Relaxed structures: amorphous As24Ga6S70

A learned potential made each cell by melting and quenching, and set its density. DFT then relaxed only the atoms.

A cell of the glass (As19Ga5S56), relaxed in r2SCAN-D3:
80
Lattice="12.8947 0 0 0 12.8947 0 0 0 12.8947" pbc="T T T"
S 2.717 1.773 0.091
S 8.296 9.327 0.131
Ga 0.385 6.369 0.229
S 6.658 8.148 0.194
S 3.122 10.96 0.492
S 0.739 8.645 0.575
S 12.018 11.625 0.552
As 1.42 3.45 0.853
S 12.232 0.683 0.989
S 9.037 2.684 1.267
Ga 2.562 9.308 1.931
As 10.084 0.867 2.022
S 4.122 7.651 2.144
S 5.809 8.778 2.055
S 7.416 11.954 2.17
S 12.561 5.762 2.289
S 10.633 9.218 2.369
S 11.452 10.941 2.474
As 5.205 12.291 2.468
S 2.742 3.968 2.624
S 6.542 5.095 2.669
S 5.321 1.549 3.375
As 1.528 5.695 3.536
As 8.013 6.692 3.479
S 10.958 1.644 3.939
S 1.534 9.889 3.859
S 2.353 0.416 4.123
S 9.544 5.294 4.28
S 5.03 10.99 4.317
As 5.232 5.45 4.429
S 3.998 1.345 4.938
As 8.957 2.142 4.973
As 2.88 11.247 5.007
S 7.888 0.092 5.098
S 0.406 4.517 5.121
S 6.513 7.088 5.214
S 6.258 3.688 5.878
S 12.152 7.591 5.902
As 10.984 9.441 5.908
Ga 10.128 6.531 6.102
S 8.982 8.502 6.084
S 8.659 11.779 6.556
S 12.549 12.607 6.631
As 2.056 4.471 6.679
S 9.607 1.998 7.105
S 1.688 2.391 7.439
As 11.112 3.691 7.421
S 6.078 4.438 7.724
S 4.97 6.004 7.746
S 1.426 9.766 7.689
As 6.726 11.656 7.79
As 1.569 12.074 7.882
S 9.756 5.374 7.999
S 11.116 9.963 8.485
As 11.386 12.411 8.518
S 1.093 5.308 8.57
S 7.023 0.717 8.837
S 0.024 9.166 9.046
S 6.015 8.839 9.266
S 7.582 10.168 9.31
S 11.627 2.839 9.443
As 1.001 3.217 9.47
S 0.384 12.417 9.783
S 3.91 11.774 9.903
S 4.261 2.776 10.083
Ga 5.235 0.713 10.181
S 8.259 3.108 10.487
S 3.181 8.473 10.919
As 4.898 9.931 10.935
S 8.569 6.404 11.152
S 7.34 4.77 11.297
S 11.665 5.916 11.636
As 1.758 9.987 11.86
S 9.06 12.52 12.059
Ga 8.154 1.74 12.297
As 4.49 2.998 12.31
S 2.07 5.102 12.321
S 5.862 1.102 12.47
S 9.926 6.402 12.681
As 7.292 11.406 12.84

A cell of the glass (As19Ga5S56), relaxed in r2SCAN-D3:
80
Lattice="12.8947 0 0 0 12.8947 0 0 0 12.8947" pbc="T T T"
S 1.429 6.834 0.06
S 3.035 0.435 0.314
As 0.157 2.56 0.307
S 10.679 6.667 0.846
As 9.028 9.778 0.786
S 4.783 12.394 0.772
S 10.884 2.774 1.145
S 4.745 6.764 1.215
S 3.639 4.013 1.715
Ga 2.709 7.584 1.79
S 2.663 9.843 1.852
S 10.819 0.874 1.957
S 6.52 1.538 2.472
S 2.659 2.378 2.633
S 6.321 9.527 2.78
S 10.684 6.823 2.885
S 6.918 11.497 2.923
As 5.008 12.707 3.023
S 9.69 0.955 3.623
S 7.286 6.553 3.588
S 2.041 6.316 3.692
S 6.461 2.991 3.842
As 3.957 4.936 3.798
As 12.835 9.045 3.8
S 11.153 10.545 3.844
As 9.179 5.374 3.874
As 2.05 10.523 3.913
As 7.899 8.646 4.238
S 12.387 3.111 4.321
S 3.143 2.968 4.571
As 11.102 1.536 5.323
S 3.371 9.397 5.313
S 6.585 1.899 5.679
Ga 2.081 7.606 5.717
S 0.215 4.102 5.946
S 9.695 6.185 5.89
S 12.807 8.255 5.871
S 8.788 11.577 5.905
As 10.915 10.826 6.081
S 6.911 8.501 6.242
S 12.188 12.782 6.32
S 9.978 2.567 6.84
Ga 11.044 4.63 6.755
S 6.433 3.365 7.016
S 4.376 3.82 7.114
S 5.835 11.66 7.121
As 7.625 10.327 7.456
S 2.361 6.346 7.563
As 4.594 6.066 7.721
S 9.917 8.364 8.294
S 2.419 11.537 8.407
S 1.282 2.18 8.922
Ga 4.586 10.915 8.878
S 7.997 0.881 8.956
S 11.378 5.116 8.957
As 1.28 9.756 9.214
S 12.272 10.973 9.175
S 5.173 8.762 9.281
S 9.513 12.544 9.503
S 9.45 5.203 9.709
S 4.74 5.548 9.905
As 10.797 9.375 9.938
As 12.182 2.386 10.14
S 2.78 2.192 10.259
As 7.414 2.228 10.67
As 3.818 7.523 10.654
S 12.2 7.777 10.712
S 4.996 12.301 10.664
As 2.874 12.844 10.918
S 9.288 3.67 11.033
S 1.909 10.003 11.404
S 12.786 4.058 11.548
Ga 8.935 12.039 11.659
S 12.711 0.84 11.778
S 7.467 10.402 12.209
S 8.107 1.131 12.431
S 5.198 7.918 12.465
As 0.314 8.724 12.527
S 10.705 11.008 12.699
S 9.071 7.613 12.868

A cell of the glass (As19Ga5S56), relaxed in r2SCAN-D3:
80
Lattice="12.8947 0 0 0 12.8947 0 0 0 12.8947" pbc="T T T"
S 10.262 3.601 0.098
S 0.194 0.098 0.236
S 1.883 4.039 0.401
S 3.928 4.238 0.563
As 11.138 11.893 0.687
S 0.964 5.71 1.097
S 2.968 8.45 1.339
As 5.106 11.053 1.301
S 10.165 2.225 1.589
S 8.888 6.016 1.588
As 2.627 10.635 1.729
S 11.937 10.133 1.921
As 3.591 1.405 2.088
S 4.328 3.513 2.448
As 12.246 2.495 2.514
S 7.5 4.821 2.49
S 5.482 0.05 2.574
S 10.12 9.397 2.594
S 6.349 7.96 3.015
Ga 4.17 8.218 3.237
As 0.929 5.326 3.349
S 11.685 4.415 3.507
S 0.219 7.453 3.646
S 3.186 10.33 4.011
S 11.906 0.886 4.113
S 2.721 1.126 4.134
As 8.659 4.204 4.383
Ga 4.189 12.35 4.485
S 6.86 2.652 4.615
S 9.893 9.802 4.612
S 3.303 6.747 4.768
As 6.616 10.467 5.001
S 8.718 11.442 4.968
S 10.227 1.467 5.106
Ga 6.669 7.176 5.101
S 12.229 7.289 5.501
S 4.888 5.837 5.64
S 8.493 5.957 5.683
S 5.594 12.141 6.199
S 6.044 2.834 6.443
S 6.815 8.919 6.578
As 0.225 9.11 6.574
S 11.966 4.005 6.943
As 10.996 2.03 7.235
S 1.212 1.507 7.324
As 3.607 9.938 7.415
As 7.448 1.449 7.606
S 2.04 8.198 7.574
S 1.954 11.481 7.672
S 9.007 3.048 7.797
S 2.732 4.86 8.048
As 2.949 0.519 8.236
Ga 0.912 3.568 8.222
S 11.633 8.872 8.265
As 12.332 6.809 8.924
S 6.379 5.079 9.188
S 4.749 10.096 9.344
S 6.176 1.796 9.536
S 10.308 6.047 9.729
S 9.083 7.671 9.848
As 3.077 5.157 10.234
S 5.1 6.264 10.21
S 7.993 10.676 10.176
As 9.848 12.009 10.222
S 12.045 1.78 10.271
S 6.907 3.478 10.419
S 0.165 3.55 10.397
S 2.604 0.501 10.6
S 2.273 7.262 10.747
As 10.012 2.589 10.914
Ga 3.721 11.291 10.926
S 0.279 7.002 11.045
As 0.656 12.07 11.063
S 11.075 10.673 11.62
S 9.109 0.663 11.698
S 1.864 10.296 11.749
S 7.759 9.855 12.025
As 9.286 8.111 12.054
S 5.329 12.129 12.275
S 7.793 6.49 12.801

A cell of the glass (As19Ga5S56), relaxed in r2SCAN-D3:
80
Lattice="12.8947 0 0 0 12.8947 0 0 0 12.8947" pbc="T T T"
S 6.008 0.415 0.375
S 10.66 6.496 0.447
As 6.853 7.59 0.468
S 12.153 0.578 0.76
S 0.164 3.943 0.871
S 4.678 10.041 0.948
S 8.386 9.206 1.007
S 9.973 3.236 1.55
S 7.509 5.644 1.464
As 2.408 10.184 1.535
As 6.181 2.212 1.758
As 3.482 6.243 1.822
S 3.971 2.689 2.049
As 11.418 4.972 2.018
S 2.496 12.374 1.981
S 12.501 9.195 2.428
S 1.334 6.343 2.507
S 9.648 11.613 3.034
S 4.161 4.41 3.12
As 8.093 10.074 3.099
S 6.459 0.682 3.516
S 2.894 9.369 3.628
S 1.427 2.217 3.897
As 0.996 8.18 3.874
Ga 11.509 10.615 3.913
Ga 1.523 12.813 3.988
S 12.308 2.535 4.066
S 9.028 8.401 4.439
S 6.041 1.716 5.178
S 6.712 5.861 5.183
S 12.838 11.864 5.171
S 3.58 12.427 5.278
S 10.482 9.257 5.513
S 3.988 1.427 5.659
S 0.728 5.108 5.879
S 5.265 9.03 5.897
As 11.993 3.497 6.093
As 4.868 6.762 6.174
S 7.086 11.527 6.695
S 9.798 0.439 7.09
As 7.773 6.055 7.181
S 2.026 8.893 7.172
S 8.102 3.823 7.251
S 0.225 2.055 7.364
S 0.1 9.236 7.634
As 6.478 9.62 7.684
S 0.789 5.762 7.824
As 11.926 7.151 7.808
S 5.727 6.354 8.229
As 8.117 12.669 8.42
Ga 11.245 1.455 8.501
As 4.298 10.564 8.757
S 3.222 3.727 8.919
S 3.123 8.651 8.947
S 8.603 3.518 9.227
As 5.328 3.07 9.343
As 2.472 1.614 9.384
S 10.634 3.461 9.419
S 8.836 10.833 9.526
S 4.667 0.969 9.797
S 11.922 12.708 9.959
S 11.461 7.035 10.061
S 5.022 10.921 10.849
S 0.315 6.495 10.964
As 0 9.844 10.998
Ga 10.117 11.796 11.115
S 1.703 2.096 11.425
S 5.733 3.926 11.55
S 7.951 7.152 11.46
S 4.651 5.636 11.644
S 1.66 11.247 11.655
Ga 0.448 0.258 11.757
S 7.307 0.949 11.766
S 4.689 9.218 11.996
S 0.863 8.073 12.187
S 11.193 10.254 12.395
S 9.194 0.517 12.468
As 8.9 5.329 12.571
S 2.947 5.259 12.747
As 11.454 2.557 12.836

A cell of the glass (As20Ga4S56), relaxed in r2SCAN-D3:
80
Lattice="12.8986 0 0 0 12.8986 0 0 0 12.8986" pbc="T T T"
S 11.124 4.351 0.133
S 4.648 3.953 0.412
As 2.188 9.598 0.356
S 1.744 5.22 0.568
Ga 6.629 6.952 0.864
S 6.214 10.342 1.111
S 0.856 11.323 1.057
S 11.288 7.786 1.34
S 7.71 8.953 1.263
As 4.896 0.776 1.464
S 5.909 2.818 1.537
S 8.174 5.436 1.614
Ga 0.383 6.652 1.636
As 3.529 5.154 2.017
S 4.679 7.11 1.981
S 2.924 1.327 2.436
S 12.295 2.03 2.531
S 10.776 11.726 2.461
S 1.651 7.936 3.025
As 12.795 10.603 3.02
S 6.243 0.22 3.227
As 5.983 10.861 3.321
S 12.058 5.404 3.377
S 9.409 10.581 3.4
S 3.764 10.603 3.584
S 9.436 2.654 3.697
As 0.565 3.58 3.716
Ga 2.763 12.575 4.004
As 11.24 1.418 4.43
Ga 0.409 6.94 4.569
S 0.614 12.115 4.553
As 4.63 2.299 4.732
S 8.025 2.23 5.133
S 9.313 11.435 5.372
S 11.641 8.297 5.454
S 12.516 2.914 5.642
S 5.716 5.391 5.637
S 3.514 0.861 5.895
S 1.711 5.89 6.091
As 3.22 7.518 6.348
As 7.938 9.928 6.271
As 9.011 5.26 6.423
S 4.724 3.736 6.457
S 1.939 9.498 6.514
S 8.734 3.05 6.879
S 6.946 6.087 7.099
As 12.793 9.018 7.123
S 6.691 11.397 7.441
S 11.844 11.08 7.702
S 11.966 5.775 7.928
S 9.143 8.799 7.959
S 8.097 12.765 8.045
S 9.982 5.477 8.482
S 3.483 6.94 8.501
S 12.677 7.431 8.809
S 12.597 1.67 8.898
As 5.242 1.627 9.025
S 3.005 1.86 9.137
As 4.635 8.634 9.5
S 11.562 10.978 9.667
S 2.813 10.088 9.817
As 9.589 9.724 9.901
S 5.657 3.608 10.036
S 7.7 3.356 10.051
As 7.95 12.868 10.331
As 0.767 0.436 10.512
As 11.022 2.142 10.457
S 5.735 0.149 10.705
S 7.882 10.641 10.945
S 2.341 2 11.097
S 11.842 4.214 11.129
S 10.174 8.077 11.203
S 4.458 7.537 11.438
S 6.394 6.761 11.474
S 3.137 10.982 11.6
S 0.739 8.431 11.917
S 12.035 0.862 12.042
S 8.272 2.984 11.977
As 9.027 5.104 12.504
As 11.648 9.272 12.645

A cell of the glass (As19Ga5S56), relaxed in r2SCAN-D3:
80
Lattice="12.8947 0 0 0 12.8947 0 0 0 12.8947" pbc="T T T"
S 9.197 1.667 0.101
S 2.992 2.34 0.24
S 1.81 6.006 0.307
As 11.793 9.842 0.26
S 7.592 11.633 0.296
S 4.593 8.433 0.434
S 8.168 9.69 0.549
Ga 1.456 3.872 0.798
Ga 4.048 6.233 0.844
S 10.148 4.806 1.277
As 9.332 12.661 1.271
As 10.833 2.665 1.362
S 0.352 0.331 1.466
S 12.062 8.087 1.721
S 7.702 6.875 1.868
S 3.312 12.212 1.977
S 5.082 9.173 2.28
S 6.086 1.608 2.435
As 7.292 8.992 2.595
S 0.15 11.688 2.644
S 1.013 3.131 2.985
S 4.156 5.647 3.05
S 2.163 11.01 3.088
As 7.924 0.733 3.18
S 10.857 8.626 3.273
Ga 4.559 0.376 3.607
S 7.268 5.933 3.594
S 12.252 4.057 3.783
As 2.306 6.606 3.773
S 8.893 2.541 4.179
S 7.487 11.784 4.353
S 11.018 12.747 4.536
S 9.047 5.842 4.814
S 12.192 9.185 4.792
S 3.155 1.539 4.935
S 5.598 11.899 5.094
S 2.967 8.316 5.228
S 12.005 3.245 5.601
S 2.052 5.221 5.588
As 10.273 1.569 5.726
Ga 11.246 10.909 5.901
As 4.281 2.863 6.394
S 7.987 5.135 6.396
S 6.132 8.035 6.656
As 2.842 6.864 6.924
S 9.336 10.708 7.109
S 0.526 0.211 7.343
S 5.919 1.529 7.299
As 2.793 0.211 7.601
S 0.007 11.106 7.616
As 7.875 7.005 7.709
S 2.681 2.428 8.015
S 0.888 7.588 7.98
S 5.907 9.516 8.059
As 0.05 4.811 8.189
S 9.625 12.38 8.278
S 11.012 5.982 8.482
S 5.393 4.757 8.8
As 3.765 9.33 8.846
S 11.855 2.846 8.86
As 9.938 4.02 8.912
As 6.518 2.777 9.136
Ga 11.347 11.356 9.429
S 6.853 6.026 9.489
S 2.557 12.24 9.757
S 10.174 9.507 10.054
S 1.089 5.022 10.213
As 1.385 7.277 10.228
S 3.693 7.526 10.233
S 4.228 11.152 10.165
S 5.343 1.885 10.851
S 9.419 4.296 11.12
S 11.918 12.63 11.213
S 11.209 8.429 11.439
As 4.001 3.631 11.513
As 1.061 12.308 12.103
As 11.209 5.109 12.164
S 12.376 3.102 12.528
S 1.102 10.131 12.584
S 5.489 4.821 12.682
